Relaxed structures from a DFT study of a Si dangling bond (backed by three C) near the interface of SiO2 on 4H-SiC(1-100)

They can include metastable forms and reference structures, such as a clean host or a free molecule. Learned potentials proposed many of the starting structures, and made any amorphous part.

A reaction's end (C80H5O69Si112, net moment 1 μB), relaxed in r2SCAN under constraints:
266
Lattice="12.3112 0 0 0 10.0772 0 -0.1149 0.7693 25.09" pbc="T T T"
Si 7.63 5.186 0.192
Si 4.533 5.296 0.175
C 7.767 7.092 0.21
C 1.494 7.202 0.243
C 4.61 7.211 0.158
H 3.04 10.05 0.179
Si 1.484 5.312 0.317
Si 10.752 5.179 0.37
C 10.747 7.068 0.387
Si 6.102 2.712 1.142
Si 3.033 2.803 1.128
C 6.081 4.596 1.056
C 9.158 4.564 1.138
Si 3.061 7.783 1.133
Si 6.168 7.792 1.058
Si 9.191 2.719 1.233
Si 12.302 2.672 1.168
C -0.006 4.558 1.18
C 3.04 4.696 1.188
Si 9.217 7.784 1.207
Si 12.289 7.783 1.193
C 3.049 9.651 1.203
C 6.172 9.676 1.164
C 9.197 9.678 1.185
C 12.242 9.659 1.201
Si 1.505 0.216 2.048
Si 4.598 0.224 2.027
C 1.535 2.109 2.04
C 4.557 2.123 2.01
Si 7.669 0.212 2.095
Si 10.729 0.208 2.102
C 7.638 2.108 2.074
C 10.749 2.102 2.079
Si 6.115 5.238 2.88
Si 9.184 5.234 2.924
C 6.153 7.138 2.858
C 3.058 7.159 2.923
Si 12.289 5.222 2.956
Si 3.05 5.271 2.952
C 9.211 7.13 2.956
C 12.292 7.123 2.951
Si 1.519 2.728 3.824
Si 4.576 2.731 3.804
Si 7.655 2.727 3.835
Si 10.746 2.725 3.841
C 1.517 4.617 3.848
C 4.59 4.621 3.81
C 7.648 4.615 3.808
C 10.732 4.612 3.823
Si 1.519 7.768 3.831
Si 4.608 7.773 3.788
Si 7.668 7.757 3.818
Si 10.752 7.754 3.843
C 1.505 9.656 3.828
C 4.6 9.662 3.809
C 7.672 9.645 3.852
C 10.74 9.642 3.859
Si 3.053 0.205 4.705
Si 6.128 0.208 4.714
Si 9.207 0.203 4.74
Si 12.285 0.205 4.728
C 3.049 2.101 4.707
C 6.116 2.102 4.698
C 9.204 2.1 4.723
C 12.286 2.103 4.717
Si 1.509 5.247 5.622
Si 4.592 5.247 5.589
Si 7.661 5.247 5.592
Si 10.74 5.246 5.604
C 1.515 7.141 5.614
C 4.601 7.144 5.577
C 7.67 7.139 5.596
C 10.749 7.136 5.616
Si 3.045 2.726 6.479
Si 6.126 2.724 6.467
Si 9.211 2.726 6.499
Si 12.278 2.727 6.492
C 3.055 4.616 6.501
C 6.122 4.612 6.472
C 9.206 4.615 6.489
C 12.271 4.617 6.505
Si -0.028 7.763 6.509
Si 3.062 7.762 6.489
Si 6.136 7.765 6.48
Si 9.21 7.764 6.497
C -0.028 9.651 6.504
C 3.05 9.651 6.485
C 6.133 9.653 6.487
C 9.214 9.652 6.51
C 4.59 2.098 7.336
C 1.499 2.1 7.366
C 7.665 2.1 7.362
C 10.752 2.108 7.404
Si 1.509 10.282 7.382
Si 4.591 10.28 7.362
Si 7.673 10.283 7.379
Si 10.752 10.286 7.403
Si 6.124 5.244 8.242
Si 3.056 5.242 8.289
Si 9.21 5.248 8.271
Si 12.264 5.246 8.29
C -0.036 7.139 8.295
C 3.064 7.137 8.276
C 6.146 7.136 8.251
C 9.212 7.141 8.275
Si 1.489 2.717 9.137
Si 4.595 2.724 9.09
Si 7.665 2.727 9.131
C 7.657 4.614 9.106
C 4.598 9.635 9.13
Si 10.753 2.733 9.195
C 1.491 4.608 9.158
C 4.609 4.613 9.176
C 10.729 4.625 9.219
Si 1.516 7.763 9.161
Si 4.623 7.751 9.15
Si 7.677 7.767 9.159
Si 10.732 7.768 9.192
C 1.503 9.649 9.163
C 7.681 9.653 9.152
C 10.758 9.657 9.183
C 3.054 2.066 9.923
C 6.111 2.089 9.969
C 9.197 2.099 10.031
Si 3.062 10.246 10.018
Si 6.13 10.282 10.004
C -0.014 2.118 10.118
Si -0.021 10.291 10.092
Si 9.217 10.293 10.055
Si 1.485 5.254 10.927
Si 7.649 5.253 10.854
C 1.521 7.145 10.94
C 4.666 7.132 10.938
C 7.682 7.152 10.945
Si 4.649 5.238 10.99
Si 10.72 5.277 11.028
C 10.714 7.17 11.002
Si 3.037 2.717 11.622
Si 6.069 2.694 11.723
Si 9.211 2.704 11.805
C 3.035 4.606 11.755
C 9.123 4.58 11.785
Si 3.112 7.715 11.785
Si -0.027 7.783 11.817
Si 6.175 7.819 11.841
C 3.075 9.586 11.803
C 6.139 9.693 11.772
C 9.221 9.711 11.845
Si -0.014 2.773 11.938
C 6.208 4.567 11.867
C -0.044 4.668 11.937
Si 9.177 7.835 11.884
C -0.018 9.645 11.889
C 4.517 2.107 12.6
C 7.605 2.133 12.641
C 1.613 2.067 12.659
C 10.736 2.104 12.728
Si 1.569 10.239 12.698
Si 4.593 10.293 12.663
Si 7.65 10.345 12.684
Si 10.762 10.307 12.797
O 8.699 4.961 13.158
O 3.283 6.943 13.24
O 12.245 7.126 13.321
Si 7.155 4.465 13.532
Si 2.991 5.351 13.462
O 6.384 7.51 13.47
O 8.975 7.577 13.516
Si 0.083 5.528 13.623
H 10.666 2.493 13.754
O 7.308 2.852 13.896
O 2.124 2.538 13.961
Si 3.769 2.789 14.135
H 4.627 9.836 14.067
O 1.564 5.263 14.206
O 1.72 9.732 14.23
O 7.611 9.734 14.199
O 4.007 4.418 14.334
Si 7.657 8.104 14.345
O 10.818 9.828 14.365
O 11.378 5.116 14.807
O 6.649 5.14 14.875
O 4.208 2.087 15.497
O 2.794 7.753 15.745
Si 1.757 9.008 15.672
O 7.654 7.823 15.939
Si 11.19 9.416 15.892
O 0.234 8.517 15.963
O 11.029 3.113 16.444
Si 11.335 4.703 16.37
Si 6.108 5.177 16.394
O 5.076 6.427 16.464
O 9.957 8.696 16.616
O 11.543 0.632 16.775
Si 3.987 7.543 16.838
O 2.273 10.107 16.761
Si 4.197 2.853 16.924
O 5.489 3.797 16.97
O 2.956 3.88 17.079
O 0.45 4.954 17.137
O 10.122 5.467 17.096
O 4.621 9.044 17.102
Si 8.506 8.364 17.249
O 7.418 5.288 17.285
Si 11.708 2.048 17.455
O 0.941 2.449 17.72
Si 3.581 10.164 17.732
Si 1.539 3.954 17.832
O 4.162 1.589 17.945
Si 8.799 5.549 18.025
O 7.768 9.65 17.965
O 3.249 7.117 18.223
O 8.68 7.159 18.357
O 11.024 2.135 18.908
O 8.896 4.376 19.161
O 3.183 9.606 19.203
O 1.832 4.371 19.365
Si 8.015 10.214 19.502
Si 3.332 8.025 19.566
O 9.589 9.8 19.62
O 7.882 1.797 19.784
O 4.816 7.782 20.151
Si 8.563 3.255 20.319
O 11.688 8.157 20.348
Si 11.292 2.157 20.505
O 2.084 7.612 20.48
O 7.013 9.323 20.476
Si 10.675 9.382 20.74
Si 1.215 4.351 20.859
O 0.223 3.077 20.959
O 11.555 10.72 21.028
O 9.913 2.775 21.081
O 0.388 5.74 21.061
Si 0.607 7.349 21.075
Si 6.111 8.074 21.071
O 6.936 6.681 21.241
O 7.803 4.188 21.448
O 2.434 4.154 21.944
O 9.683 9.002 21.951
Si 7.812 5.661 22.165
O 9.246 6.453 22.35
O 5.492 8.35 22.534
O 0.613 7.909 22.579
H 11.062 3.912 22.899
Si 9.381 7.916 23.076
O 2.936 8.977 23.116
Si 2.742 4.523 23.491
Si 1.405 8.805 23.647
Si 4.475 8.943 23.616
O 7.322 5.486 23.717
O 0.77 10.32 23.688
O 4.968 10.509 23.74
O 4.094 5.436 23.755
O 7.649 0.92 23.863
O 10.499 0.896 23.896
O 1.459 5.44 23.907
O 8.001 8.263 23.907
H 10.684 5.576 24.041
O 10.653 8.159 24.059
Si 6.173 1.135 24.558
Si 11.988 1.054 24.572
Si 9.073 1.228 24.606
O 2.86 3.279 24.57
O -0.075 2.67 24.782
O 5.96 2.745 24.752
O 9.081 2.851 24.821

A reaction's end (C80H5O69Si112, net moment 1 μB), relaxed in HSE06:
266
Lattice="12.3112 0 0 0 10.0772 0 -0.1149 0.7693 25.09" pbc="T T T"
Si 7.618 5.171 0.201
Si 4.526 5.282 0.186
C 7.769 7.075 0.214
C 4.608 7.195 0.167
H 3.036 10.032 0.188
Si 1.479 5.298 0.321
C 1.488 7.186 0.254
Si 10.726 5.186 0.411
C 10.744 7.063 0.402
Si 3.025 2.79 1.133
C 6.07 4.581 1.066
Si 3.058 7.765 1.142
Si 6.167 7.774 1.066
Si 12.293 2.649 1.17
Si 6.094 2.695 1.153
Si 9.182 2.697 1.244
C 9.135 4.541 1.152
C 12.297 4.536 1.17
C 3.031 4.682 1.195
Si 9.211 7.768 1.222
Si 12.285 7.767 1.209
C 3.043 9.634 1.212
C 12.237 9.642 1.216
C 6.167 9.658 1.177
C 9.189 9.661 1.203
Si 4.592 0.207 2.035
C 1.528 2.093 2.042
C 4.548 2.106 2.014
Si 1.501 0.2 2.056
Si 7.662 0.196 2.107
Si 10.723 0.191 2.112
C 7.63 2.091 2.082
C 10.742 2.085 2.083
Si 6.108 5.221 2.886
Si 9.177 5.218 2.931
C 3.054 7.142 2.929
C 6.149 7.12 2.864
Si 12.278 5.206 2.952
Si 3.043 5.255 2.957
C 9.206 7.113 2.966
C 12.288 7.104 2.96
Si 1.512 2.712 3.823
Si 4.568 2.714 3.805
Si 7.649 2.712 3.839
Si 10.74 2.708 3.843
C 1.509 4.601 3.847
C 4.583 4.604 3.813
C 7.64 4.599 3.815
C 10.726 4.594 3.822
Si 7.662 7.74 3.824
Si 10.748 7.736 3.848
Si 1.515 7.751 3.836
Si 4.604 7.756 3.791
C 1.5 9.639 3.832
C 4.594 9.645 3.814
C 7.666 9.628 3.859
C 10.735 9.625 3.865
Si 3.047 0.188 4.706
Si 6.122 0.191 4.716
Si 9.202 0.186 4.742
Si 12.28 0.189 4.729
C 3.042 2.084 4.704
C 6.109 2.084 4.696
C 9.198 2.083 4.722
C 12.28 2.086 4.715
Si 1.502 5.23 5.621
Si 4.585 5.231 5.588
Si 7.655 5.23 5.594
Si 10.735 5.229 5.601
C 1.51 7.124 5.616
C 4.596 7.127 5.577
C 7.665 7.122 5.598
C 10.744 7.119 5.617
Si 3.039 2.709 6.473
Si 6.12 2.708 6.462
Si 9.206 2.709 6.494
Si 12.273 2.71 6.486
C 3.049 4.599 6.497
C 6.115 4.595 6.469
C 9.201 4.598 6.484
C 12.265 4.599 6.5
Si 3.057 7.745 6.487
Si 6.13 7.749 6.478
Si 9.205 7.747 6.495
Si 12.278 7.745 6.507
C 3.044 9.634 6.483
C 6.128 9.636 6.485
C 9.21 9.635 6.508
C 12.278 9.633 6.501
C 4.584 2.08 7.326
C 1.493 2.082 7.357
C 7.66 2.083 7.352
C 10.747 2.091 7.396
Si 1.504 10.265 7.377
Si 4.585 10.263 7.356
Si 7.668 10.267 7.372
Si 10.748 10.269 7.398
Si 6.118 5.228 8.234
C 6.141 7.119 8.245
Si 3.05 5.226 8.283
Si 9.206 5.231 8.262
Si 12.257 5.229 8.282
C 3.059 7.12 8.272
C 9.208 7.124 8.269
C 12.27 7.121 8.29
Si 1.483 2.7 9.124
Si 4.589 2.707 9.077
Si 7.66 2.711 9.118
C 1.485 4.59 9.147
C 7.653 4.598 9.093
Si 4.619 7.734 9.142
Si 7.672 7.751 9.15
C 4.593 9.618 9.12
C 7.678 9.636 9.142
Si 10.749 2.716 9.184
C 4.604 4.596 9.165
C 10.724 4.608 9.21
Si 1.51 7.745 9.153
Si 10.727 7.751 9.184
C 1.498 9.632 9.154
C 10.755 9.64 9.175
C 3.048 2.048 9.906
C 6.106 2.072 9.95
C 9.193 2.082 10.015
Si 3.057 10.229 10.005
Si 6.126 10.267 9.988
Si 9.214 10.277 10.041
C -0.018 2.099 10.105
Si -0.025 10.272 10.083
Si 7.645 5.236 10.838
Si 1.477 5.236 10.913
C 1.515 7.127 10.928
C 4.664 7.115 10.927
C 7.678 7.136 10.932
Si 4.645 5.222 10.975
Si 10.713 5.259 11.015
C 10.707 7.152 10.99
Si 3.032 2.7 11.601
Si 6.065 2.678 11.701
C 3.029 4.588 11.734
Si 9.207 2.687 11.785
C 6.204 4.55 11.845
C 9.116 4.566 11.776
Si 3.108 7.697 11.768
Si -0.034 7.763 11.804
Si 6.173 7.808 11.826
C 3.072 9.569 11.787
C 6.136 9.681 11.752
C 9.219 9.699 11.829
Si -0.016 2.752 11.92
C -0.051 4.649 11.923
Si 9.17 7.823 11.867
C -0.02 9.627 11.88
C 1.613 2.052 12.647
C 4.512 2.094 12.577
C 7.601 2.124 12.624
Si 4.59 10.282 12.64
C 10.732 2.087 12.707
Si 1.569 10.223 12.686
Si 7.646 10.336 12.659
Si 10.759 10.292 12.784
O 8.692 4.944 13.129
O 3.277 6.924 13.219
O 12.232 7.102 13.303
Si 2.983 5.335 13.437
Si 7.152 4.446 13.505
O 6.384 7.511 13.454
O 8.967 7.571 13.497
Si 0.077 5.508 13.61
H 10.663 2.477 13.731
O 2.121 2.528 13.926
O 7.311 2.836 13.862
H 4.631 9.833 14.045
Si 3.761 2.781 14.11
O 1.559 5.249 14.18
O 1.735 9.719 14.218
O 7.608 9.733 14.174
O 3.996 4.405 14.309
Si 7.656 8.107 14.325
O 10.819 9.823 14.354
O 6.631 5.12 14.839
O 11.391 5.098 14.809
O 4.201 2.087 15.473
O 2.799 7.741 15.744
Si 1.769 9 15.662
O 7.663 7.838 15.919
Si 11.194 9.415 15.88
O 0.243 8.525 15.95
Si 11.352 4.688 16.373
Si 6.115 5.162 16.365
O 11.036 3.104 16.451
O 5.086 6.411 16.453
O 9.965 8.692 16.609
O 11.539 0.628 16.765
Si 3.999 7.529 16.826
O 2.295 10.09 16.753
Si 4.211 2.839 16.905
O 5.497 3.787 16.948
O 2.968 3.853 17.09
O 0.467 4.931 17.137
O 10.146 5.45 17.108
O 4.64 9.026 17.076
O 7.443 5.267 17.227
Si 8.513 8.361 17.235
Si 11.714 2.035 17.456
O 0.947 2.43 17.713
Si 3.61 10.147 17.71
Si 1.549 3.928 17.835
O 4.198 1.568 17.913
Si 8.802 5.533 18.003
O 7.787 9.64 17.972
O 3.278 7.112 18.22
O 8.675 7.141 18.326
O 11.042 2.115 18.913
O 8.866 4.37 19.147
O 3.231 9.6 19.187
O 1.837 4.335 19.369
Si 8.016 10.208 19.509
Si 3.361 8.022 19.559
O 9.583 9.791 19.651
O 7.88 1.791 19.786
O 4.833 7.761 20.161
Si 8.555 3.254 20.313
O 11.712 8.174 20.352
Si 11.287 2.159 20.511
O 2.102 7.636 20.466
O 7.008 9.324 20.478
Si 10.678 9.375 20.759
Si 1.219 4.343 20.861
O 0.208 3.087 20.973
O 0.419 5.751 21.036
O 11.533 0.649 21.052
O 9.91 2.79 21.066
Si 0.632 7.359 21.065
Si 6.12 8.073 21.084
O 6.968 6.698 21.272
O 7.8 4.19 21.445
O 2.43 4.146 21.954
O 9.7 8.945 21.962
Si 7.815 5.648 22.189
O 9.264 6.404 22.415
O 5.486 8.353 22.539
O 0.638 7.896 22.576
H 10.98 4.72 22.893
Si 9.399 7.881 23.106
O 2.934 8.979 23.142
H 11.141 4.044 23.155
Si 2.74 4.514 23.5
Si 4.473 8.936 23.629
O 7.303 5.47 23.729
Si 1.403 8.792 23.66
O 0.756 10.298 23.703
O 4.091 5.421 23.768
O 4.968 10.497 23.758
O 7.645 0.902 23.885
O 10.488 0.875 23.919
O 1.463 5.434 23.913
O 8.02 8.239 23.934
O 10.669 8.14 24.084
Si 11.978 1.029 24.588
Si 6.17 1.121 24.576
Si 9.065 1.21 24.627
O 2.852 3.271 24.578
O -0.088 2.643 24.789
O 5.957 2.728 24.766
O 9.075 2.83 24.835

A reaction's end (C80H5O69Si112, net moment 1 μB), relaxed in HSE06:
266
Lattice="12.3112 0 0 0 10.0772 0 -0.1149 0.7693 25.09" pbc="T T T"
Si 7.627 5.17 0.2
Si 4.529 5.281 0.186
C 7.768 7.075 0.212
C 4.611 7.194 0.167
H 3.039 10.03 0.189
Si 1.482 5.296 0.331
C 1.493 7.185 0.255
Si 10.748 5.157 0.383
C 10.745 7.046 0.387
Si 3.03 2.788 1.135
C 9.152 4.544 1.149
C 6.077 4.579 1.063
Si 3.061 7.764 1.143
Si 6.169 7.772 1.067
Si 6.099 2.694 1.153
Si 9.188 2.699 1.245
Si 12.299 2.651 1.177
C 12.303 4.538 1.191
C 3.037 4.68 1.198
Si 9.216 7.761 1.216
Si 12.285 7.763 1.2
C 3.047 9.632 1.212
C 12.239 9.64 1.214
C 6.171 9.656 1.177
C 9.195 9.656 1.2
Si 4.596 0.205 2.035
C 1.534 2.09 2.044
C 4.553 2.104 2.015
Si 1.504 0.197 2.056
Si 7.667 0.193 2.106
Si 10.727 0.189 2.112
C 7.635 2.088 2.082
C 10.746 2.083 2.086
Si 6.112 5.219 2.884
Si 9.181 5.215 2.93
C 3.057 7.141 2.93
C 6.152 7.119 2.864
Si 12.286 5.203 2.962
Si 3.048 5.253 2.959
C 9.21 7.11 2.963
C 12.289 7.103 2.956
Si 1.516 2.709 3.825
Si 4.573 2.712 3.805
Si 7.653 2.709 3.839
Si 10.744 2.706 3.845
C 4.588 4.603 3.813
C 7.645 4.596 3.812
C 10.729 4.594 3.826
Si 1.516 7.749 3.834
Si 7.666 7.738 3.822
Si 10.751 7.734 3.847
Si 4.607 7.754 3.791
C 1.503 9.637 3.832
C 4.598 9.643 3.814
C 1.514 4.599 3.852
C 7.67 9.626 3.858
C 10.739 9.623 3.865
Si 3.05 0.186 4.706
Si 6.126 0.19 4.715
Si 9.205 0.184 4.742
Si 12.283 0.187 4.729
C 3.046 2.082 4.705
C 6.113 2.083 4.696
C 9.202 2.082 4.723
C 12.284 2.084 4.716
Si 1.506 5.229 5.623
Si 4.589 5.229 5.588
Si 7.659 5.228 5.592
Si 10.737 5.228 5.603
C 1.512 7.123 5.615
C 4.599 7.126 5.578
C 7.668 7.12 5.596
C 10.747 7.117 5.617
Si 3.042 2.707 6.474
Si 6.124 2.706 6.462
Si 9.209 2.708 6.495
Si 12.276 2.709 6.487
C 3.053 4.598 6.498
C 6.12 4.594 6.468
C 9.204 4.597 6.485
C 12.268 4.598 6.501
Si -0.031 7.744 6.507
Si 3.059 7.744 6.486
Si 6.133 7.747 6.477
Si 9.207 7.745 6.495
C -0.031 9.632 6.502
C 3.047 9.633 6.483
C 6.131 9.634 6.484
C 9.213 9.634 6.508
C 4.588 2.079 7.327
C 1.496 2.081 7.358
C 7.663 2.082 7.353
C 10.75 2.09 7.397
Si 1.506 10.264 7.377
Si 4.588 10.262 7.356
Si 7.671 10.266 7.372
Si 10.751 10.268 7.398
Si 6.121 5.227 8.234
C 6.143 7.118 8.245
Si 3.052 5.225 8.283
Si 9.208 5.231 8.263
Si 12.259 5.228 8.283
C -0.039 7.12 8.29
C 3.061 7.119 8.271
C 9.21 7.123 8.269
Si 1.485 2.699 9.125
Si 4.592 2.707 9.077
Si 7.663 2.71 9.119
C 1.487 4.589 9.148
C 7.655 4.597 9.094
Si 4.621 7.734 9.142
Si 7.674 7.75 9.15
C 4.595 9.617 9.12
C 7.68 9.636 9.142
Si 10.751 2.715 9.184
C 4.607 4.596 9.166
C 10.726 4.607 9.211
Si 1.512 7.744 9.153
Si 10.729 7.75 9.184
C 1.5 9.631 9.154
C 10.756 9.64 9.175
C 3.051 2.047 9.906
C 6.108 2.071 9.952
C 9.195 2.082 10.016
Si 3.059 10.228 10.005
Si 6.128 10.266 9.988
Si 9.216 10.277 10.042
C -0.016 2.099 10.105
Si -0.023 10.272 10.083
Si 7.647 5.236 10.839
Si 1.479 5.236 10.914
C 1.517 7.127 10.929
C 4.665 7.115 10.926
C 7.679 7.136 10.932
Si 4.647 5.221 10.975
Si 10.714 5.259 11.016
C 10.709 7.152 10.99
Si 3.034 2.7 11.601
Si 6.067 2.678 11.702
C 3.031 4.588 11.734
Si 9.208 2.688 11.786
C 6.206 4.55 11.846
C 9.117 4.566 11.778
Si 3.109 7.697 11.768
Si -0.032 7.763 11.804
Si 6.175 7.808 11.826
C 3.074 9.569 11.787
C 6.138 9.681 11.753
C 9.22 9.699 11.83
Si -0.014 2.753 11.919
C -0.049 4.65 11.923
Si 9.172 7.823 11.867
C -0.019 9.627 11.879
C 1.614 2.052 12.646
C 4.513 2.094 12.578
C 7.602 2.124 12.626
Si 4.591 10.282 12.64
C 10.734 2.088 12.707
Si 1.57 10.223 12.683
Si 7.647 10.336 12.66
Si 10.761 10.293 12.784
O 8.692 4.944 13.131
O 3.279 6.924 13.219
O 12.234 7.103 13.303
Si 2.984 5.335 13.437
Si 7.151 4.447 13.506
O 6.385 7.51 13.454
O 8.969 7.571 13.497
Si 0.078 5.509 13.609
H 10.666 2.478 13.731
O 2.121 2.527 13.926
O 7.312 2.836 13.863
H 4.631 9.832 14.046
Si 3.761 2.781 14.111
O 1.56 5.249 14.18
O 1.733 9.718 14.214
O 7.609 9.732 14.175
O 3.996 4.405 14.31
Si 7.657 8.107 14.325
O 10.819 9.828 14.355
O 6.627 5.121 14.84
O 11.391 5.099 14.808
O 4.197 2.089 15.476
O 2.797 7.745 15.741
Si 1.766 9.003 15.659
O 7.661 7.836 15.918
Si 11.192 9.418 15.882
O 0.24 8.529 15.951
O 11.035 3.104 16.447
Si 11.349 4.689 16.371
Si 6.11 5.164 16.366
O 5.08 6.414 16.456
O 9.962 8.692 16.607
O 2.292 10.098 16.744
O 11.533 0.629 16.773
Si 3.992 7.531 16.828
Si 4.206 2.842 16.909
O 5.492 3.79 16.95
O 2.963 3.856 17.096
O 0.462 4.933 17.139
O 10.141 5.449 17.105
O 4.632 9.028 17.083
O 7.438 5.27 17.227
Si 8.51 8.36 17.234
Si 11.709 2.038 17.459
O 0.942 2.432 17.718
Si 3.601 10.152 17.709
Si 1.544 3.931 17.84
O 4.192 1.571 17.916
Si 8.798 5.534 18.002
O 7.781 9.639 17.967
O 3.263 7.115 18.217
O 8.673 7.142 18.326
O 11.035 2.128 18.913
O 8.862 4.368 19.144
O 3.205 9.606 19.182
O 1.827 4.341 19.374
Si 8.008 10.206 19.505
Si 3.338 8.029 19.555
O 9.576 9.793 19.645
O 7.873 1.79 19.784
O 4.809 7.776 20.158
Si 8.545 3.254 20.31
O 11.692 8.173 20.367
Si 11.279 2.166 20.512
O 2.079 7.64 20.461
O 7 9.318 20.471
Si 10.667 9.385 20.761
Si 1.211 4.348 20.867
O 11.53 0.655 21.045
O 0.199 3.093 20.98
O 0.408 5.752 21.048
O 9.9 2.793 21.068
Si 0.617 7.36 21.073
Si 6.101 8.073 21.076
O 6.924 6.683 21.257
O 7.787 4.191 21.439
O 2.424 4.149 21.957
O 9.685 8.985 21.97
Si 7.797 5.654 22.172
O 9.231 6.441 22.361
O 5.482 8.357 22.535
O 0.635 7.899 22.584
H 10.994 4.268 22.903
Si 9.374 7.898 23.088
O 2.936 8.981 23.142
Si 2.736 4.513 23.504
Si 4.474 8.938 23.63
O 7.318 5.473 23.725
Si 1.406 8.795 23.662
O 0.76 10.302 23.706
O 4.086 5.423 23.768
O 4.971 10.498 23.76
O 7.649 0.904 23.885
O 10.493 0.875 23.92
O 1.455 5.426 23.924
O 8.003 8.243 23.931
H 10.684 5.504 24.056
O 10.646 8.118 24.072
Si 11.982 1.037 24.588
Si 6.175 1.121 24.576
Si 9.071 1.212 24.627
O 2.856 3.269 24.579
O -0.086 2.651 24.792
O 5.961 2.727 24.766
O 9.081 2.831 24.836
